Relaxed structures from a DFT study of these cases, among others:
- the reaction In* + F* + C2H6(g) → In(C2H5)* + HF(g) at a top In atom (originally bonded to 6 F) on InF3(01-12)
- the reaction In(C2H5)* + 2 F* → In vacancy + InF2(C2H5)(g) at a top In atom (originally bonded to 6 F) on InF3(01-12)
- the reaction In* + 3 F* → In vacancy + InF3(g) at a top In atom (originally bonded to 6 F) on InF3(01-12)
- the reaction In* + 3 F* + C2H6(g) → In vacancy + InF2(C2H5)(g) + HF(g) at a top In atom (originally bonded to 6 F) on InF3(01-12)
- the vacancy left by removing a top In atom (originally bonded to 6 F) and 3 F on InF3(01-12)
- the etch reaction InF3(s) + C2H6(g) → InF2(C2H5)(g) + HF(g) of bulk InF3 (R-3c)
- gaseous InF2(C2H5)
- the reaction In* + F* + Zn(C2H5)2(g) → In(C2H5)* + ZnF(C2H5)(g) at a top In atom (originally bonded to 6 F) on InF3(01-12)

They can include metastable forms and reference structures, such as a clean host or a free molecule. Learned potentials proposed many of the starting structures, and made any amorphous part.

A slab (C2F71H5In24), relaxed in r2SCAN+rVV10 with the first 24 atoms held:
102
Lattice="11.4597 0 0 5.7299 10.2496 0 0 0 30" pbc="T T F"
F 4.925 1.24 6.003
F 10.655 1.24 6.003
F 7.801 6.435 6
F 13.531 6.436 6
F 10.554 8.828 6.565
F 16.284 8.828 6.565
F 7.689 9.105 6.56
F 13.419 9.105 6.56
F 5.389 3.709 6.727
F 11.118 3.709 6.727
F 2.524 3.971 6.723
F 8.254 3.971 6.723
In 0.406 0.037 7.272
In 6.136 0.037 7.272
F 1.966 1.437 7.312
F 7.696 1.437 7.312
In 3.796 2.465 7.317
In 9.526 2.465 7.317
In 6.662 5.218 7.319
In 12.392 5.218 7.319
F 4.825 6.239 7.313
F 10.555 6.239 7.314
In 9 7.645 7.278
In 14.73 7.645 7.277
F 4.715 0.984 8.477
F 10.474 1.014 8.491
F 7.547 6.737 8.457
F 13.289 6.719 8.459
F 9.621 8.416 9.105
F 15.371 8.362 9.124
F 12.472 9.565 9.121
F 3.718 3.332 9.202
F 9.434 3.328 9.201
F 6.606 4.316 9.188
F 12.368 4.28 9.175
F 6.765 9.631 9.17
F 11.568 6.726 10.452
F 5.852 6.774 10.547
F 8.734 0.838 10.622
F 3.002 0.855 10.636
F 8.766 5.904 10.578
F 14.52 5.889 10.596
F 5.957 1.74 10.669
F 11.685 1.724 10.816
In 9.802 7.626 11.014
In 4.095 2.548 11.1
In 9.812 2.541 11.101
In 6.931 5.098 11.106
In 12.676 5.086 11.085
In 15.51 7.638 11.089
In 12.653 10.217 11.099
In 6.96 10.206 11.203
F 13.623 8.419 11.415
F 10.815 4.295 11.527
F 5.098 4.284 11.594
F 8.009 8.464 11.596
F 10.876 9.29 11.626
F 16.602 9.319 11.608
F 2.326 3.448 11.7
F 8.038 3.446 11.659
F 10.176 6.782 12.894
F 4.345 1.794 13.022
F 7.258 5.908 13.014
F 12.96 5.892 13.004
F 4.347 6.778 12.973
F 7.069 0.641 13.067
F 9.889 1.869 13.085
F 1.519 0.542 13.198
F 14.761 9.133 13.645
F 11.987 3.485 13.694
F 6.398 3.482 13.753
F 9.309 9.225 14.119
F 6.028 8.725 14.556
F 3.47 4.049 14.683
In 13.038 4.882 14.829
In 10.26 7.582 14.764
In 15.746 7.698 14.833
In 4.917 2.528 14.879
In 10.535 2.62 14.92
In 7.198 5.045 14.897
F 12.057 8.628 14.867
In 13.482 10.183 14.897
F 9.089 4.128 14.963
In 7.591 10.106 15.159
F 8.482 6.653 15.419
F 11.386 6.058 15.468
F 5.63 6.267 15.541
F 14.196 6.458 15.512
F 6.121 0.989 15.645
F 11.606 1.04 15.607
F 3.297 1.52 15.611
F 8.877 1.521 15.605
F 11.94 3.674 16.175
F 6.101 3.761 16.19
F 14.712 9.003 16.159
H 10.285 9.6 16.688
H 9.772 7.881 16.965
C 8.138 9.322 17.103
C 9.611 8.941 17.241
H 7.483 8.489 17.358
H 7.906 10.149 17.776
H 9.956 8.958 18.28

A slab (C2F71H5In24), relaxed in r2SCAN+rVV10 with the first 24 atoms held:
102
Lattice="11.4597 0 0 5.7299 10.2496 0 0 0 30" pbc="T T F"
F 4.925 1.24 6.003
F 10.655 1.24 6.003
F 7.801 6.435 6
F 13.531 6.436 6
F 10.554 8.828 6.565
F 16.284 8.828 6.565
F 7.689 9.105 6.56
F 13.419 9.105 6.56
F 5.389 3.709 6.727
F 11.118 3.709 6.727
F 2.524 3.971 6.723
F 8.254 3.971 6.723
In 0.406 0.037 7.272
In 6.136 0.037 7.272
F 1.966 1.437 7.312
F 7.696 1.437 7.312
In 3.796 2.465 7.317
In 9.526 2.465 7.317
In 6.662 5.218 7.319
In 12.392 5.218 7.319
F 4.825 6.239 7.313
F 10.555 6.239 7.314
In 9 7.645 7.278
In 14.73 7.645 7.277
F 13.258 6.752 8.447
F 4.684 0.951 8.467
F 10.566 1.074 8.525
F 7.541 6.737 8.45
F 15.376 8.348 9.143
F 9.577 8.389 9.145
F 6.765 9.484 9.081
F 12.471 9.581 9.124
F 3.695 3.274 9.23
F 9.408 3.353 9.171
F 12.392 4.314 9.187
F 6.592 4.356 9.207
F 8.712 0.88 10.506
F 11.572 6.796 10.547
F 14.503 5.91 10.582
F 8.736 5.991 10.631
F 5.866 6.847 10.579
F 2.925 0.884 10.73
F 5.913 1.77 10.685
F 11.695 1.713 10.899
In 6.896 10.155 11.007
In 6.922 0.01 11.096
In 9.776 2.566 11.067
In 6.912 5.138 11.136
In 12.658 5.119 11.12
In 15.49 7.634 11.138
In 9.798 7.681 11.109
In 4.076 2.581 11.176
F 10.757 4.343 11.375
F 13.639 8.478 11.443
F 7.998 3.452 11.634
F 5.053 4.349 11.569
F 10.83 9.41 11.591
F 16.6 9.359 11.632
F 2.286 3.458 11.724
F 7.978 8.569 11.655
F 7.191 0.662 13.037
F 9.884 1.804 12.979
F 7.31 5.865 13.04
F 13.065 5.96 12.985
F 4.452 6.839 13.004
F 4.268 1.792 13.089
F 10.103 7.039 13.052
F 11.785 3.766 13.579
F 6.268 3.495 13.74
F 14.866 9.102 13.698
F 8.704 9.24 14.28
F 0.775 1.141 14.625
F 11.909 8.766 14.694
In 10.67 2.478 14.791
F 3.266 3.875 14.758
In 12.942 4.962 14.834
F 9.049 3.842 14.909
In 7.252 4.93 14.913
In 4.332 7.666 14.939
In 13.501 10.12 14.892
In 4.885 2.524 14.967
In 10.078 7.768 14.999
F 6.009 8.768 15.21
F 5.603 6.11 15.435
F 11.362 6.18 15.455
F 14.243 6.387 15.532
F 8.481 6.463 15.525
F 6.31 1.11 15.61
F 9.261 1.2 15.593
F 3.514 1.372 15.911
In 7.714 10.05 15.941
F 11.932 3.568 16.098
F 6.123 3.712 16.233
F 14.556 8.869 16.204
F 9.502 8.77 16.664
H 11.485 0.34 17.654
C 1.082 0.154 17.856
H 1.655 2.239 18.1
H 6.884 9.451 18.383
C 1.74 1.289 18.629
H 2.8 1.099 18.799
H 1.265 1.411 19.607

A slab (C2F71H5In24), relaxed in r2SCAN+rVV10 with the first 24 atoms held:
102
Lattice="11.4597 0 0 5.7299 10.2496 0 0 0 30" pbc="T T F"
F 4.925 1.24 6.003
F 10.655 1.24 6.003
F 7.801 6.435 6
F 13.531 6.436 6
F 10.554 8.828 6.565
F 16.284 8.828 6.565
F 7.689 9.105 6.56
F 13.419 9.105 6.56
F 5.389 3.709 6.727
F 11.118 3.709 6.727
F 2.524 3.971 6.723
F 8.254 3.971 6.723
In 0.406 0.037 7.272
In 6.136 0.037 7.272
F 1.966 1.437 7.312
F 7.696 1.437 7.312
In 3.796 2.465 7.317
In 9.526 2.465 7.317
In 6.662 5.218 7.319
In 12.392 5.218 7.319
F 4.825 6.239 7.313
F 10.555 6.239 7.314
In 9 7.645 7.278
In 14.73 7.645 7.277
F 4.719 0.989 8.476
F 10.481 1.045 8.5
F 7.556 6.716 8.462
F 13.3 6.685 8.476
F 9.504 3.445 9.147
F 12.352 4.199 9.133
F 15.389 8.353 9.113
F 12.486 9.556 9.106
F 3.687 3.328 9.215
F 6.633 4.304 9.191
F 9.618 8.333 9.15
F 6.774 9.651 9.171
F 11.534 6.674 10.432
F 8.726 0.902 10.496
F 14.598 5.876 10.534
F 3.026 0.877 10.638
F 5.98 1.768 10.648
F 8.826 5.889 10.633
F 5.891 6.759 10.572
F 11.784 1.745 10.709
In 9.897 2.546 10.961
In 12.735 5.084 10.954
In 4.116 2.559 11.114
In 6.984 5.076 11.113
In 9.83 7.623 11.132
In 15.552 7.638 11.089
In 12.686 10.24 11.075
In 6.997 10.22 11.229
F 13.672 8.444 11.378
F 8.158 3.443 11.641
F 5.141 4.279 11.602
F 8.014 8.472 11.616
F 10.9 9.327 11.582
F 16.622 9.346 11.558
F 10.999 4.169 11.684
F 2.371 3.516 11.789
F 12.995 6.014 12.8
F 10.061 1.695 12.865
F 7.139 0.651 13.026
F 4.392 1.763 13.006
F 7.265 5.898 13.012
F 4.318 6.791 12.988
F 10.186 6.827 13.03
F 1.547 0.631 13.21
F 14.883 9.207 13.623
F 6.486 3.444 13.736
F 9.295 9.149 14.224
F 12.168 3.416 14.293
F 12.242 8.358 14.418
F 6.138 8.814 14.443
F 3.651 4.135 14.524
In 13.31 5.093 14.567
In 10.382 2.431 14.715
F 9.147 4.047 14.822
In 4.437 7.804 14.821
In 4.993 2.493 14.854
In 7.242 5.028 14.895
In 13.385 10.003 14.85
In 10.352 7.527 14.997
In 7.687 10.185 15.2
F 8.718 1.449 15.429
F 11.566 5.782 15.392
F 5.704 6.306 15.507
F 8.544 6.495 15.519
F 14.363 6.541 15.514
F 6.028 0.825 15.554
F 3.271 1.681 15.572
F 11.596 1.23 15.734
F 14.768 9.033 16.131
F 6.144 3.727 16.166
F 10.617 8.264 16.79
H 7.999 8.412 17.171
C 7.643 9.441 17.228
H 6.581 9.434 17.485
H 9.524 10.242 17.933
C 2.738 0.017 18.201
H 2.411 1.057 18.238
H 8.378 9.855 19.211

A slab (C2F71H5In24), relaxed in r2SCAN+rVV10 with the first 24 atoms held:
102
Lattice="11.4597 0 0 5.7299 10.2496 0 0 0 30" pbc="T T F"
F 4.925 1.24 6.003
F 10.655 1.24 6.003
F 7.801 6.435 6
F 13.531 6.436 6
F 10.554 8.828 6.565
F 16.284 8.828 6.565
F 7.689 9.105 6.56
F 13.419 9.105 6.56
F 5.389 3.709 6.727
F 11.118 3.709 6.727
F 2.524 3.971 6.723
F 8.254 3.971 6.723
In 0.406 0.037 7.272
In 6.136 0.037 7.272
F 1.966 1.437 7.312
F 7.696 1.437 7.312
In 3.796 2.465 7.317
In 9.526 2.465 7.317
In 6.662 5.218 7.319
In 12.392 5.218 7.319
F 4.825 6.239 7.313
F 10.555 6.239 7.314
In 9 7.645 7.278
In 14.73 7.645 7.277
F 4.722 1.003 8.48
F 10.474 1.037 8.501
F 7.538 6.738 8.452
F 13.315 6.67 8.483
F 12.36 4.176 9.116
F 15.415 8.344 9.108
F 9.612 8.367 9.124
F 12.489 9.608 9.133
F 3.691 3.341 9.212
F 9.497 3.429 9.154
F 6.636 4.316 9.199
F 6.767 9.643 9.174
F 11.542 6.664 10.404
F 14.62 5.87 10.549
F 3.013 0.892 10.624
F 8.726 0.888 10.564
F 8.812 5.887 10.571
F 5.916 6.768 10.588
F 11.784 1.734 10.712
F 6.003 1.767 10.676
In 12.752 5.074 10.923
In 9.901 2.538 10.972
In 4.132 2.555 11.098
In 6.991 5.074 11.129
In 9.826 7.614 11.069
In 15.57 7.643 11.087
In 7.001 10.218 11.226
In 12.681 10.226 11.157
F 13.685 8.426 11.339
F 10.837 9.351 11.512
F 5.147 4.279 11.603
F 8.035 8.486 11.635
F 16.634 9.345 11.608
F 8.186 3.465 11.671
F 11.013 4.168 11.652
F 2.376 3.503 11.786
F 12.975 5.945 12.795
F 10.088 1.693 12.878
F 10.086 6.745 12.942
F 4.41 1.769 12.994
F 7.319 5.94 13.015
F 4.383 6.821 12.989
F 7.082 0.623 13.114
F 1.583 0.625 13.218
F 6.532 3.529 13.729
F 14.766 9.172 13.699
F 12.173 8.329 13.751
F 9.375 9.18 14.348
F 12.02 3.387 14.383
F 3.682 4.148 14.402
In 13.29 4.974 14.528
F 6.049 8.951 14.561
In 10.255 2.277 14.791
In 5.031 2.556 14.811
In 10.525 7.551 14.808
In 4.399 7.81 14.836
In 7.315 5.102 14.905
In 13.141 9.773 14.948
F 9.104 3.955 15.018
In 1.96 0.013 15.213
F 8.642 1.221 15.438
F 11.611 5.84 15.384
F 14.355 6.446 15.442
F 3.254 1.789 15.533
F 5.811 6.416 15.515
F 8.753 6.544 15.488
F 5.985 0.924 15.591
F 11.591 1.231 15.837
F 6.145 3.829 16.145
F 11.703 8.61 16.17
F 14.657 8.889 16.189
H 7.878 8.381 17.085
C 7.849 9.464 17.212
H 9.991 9.743 17.528
H 6.898 9.72 17.682
C 9.04 9.986 18.004
H 3.273 0.82 18.12
H 9.053 9.548 19.007
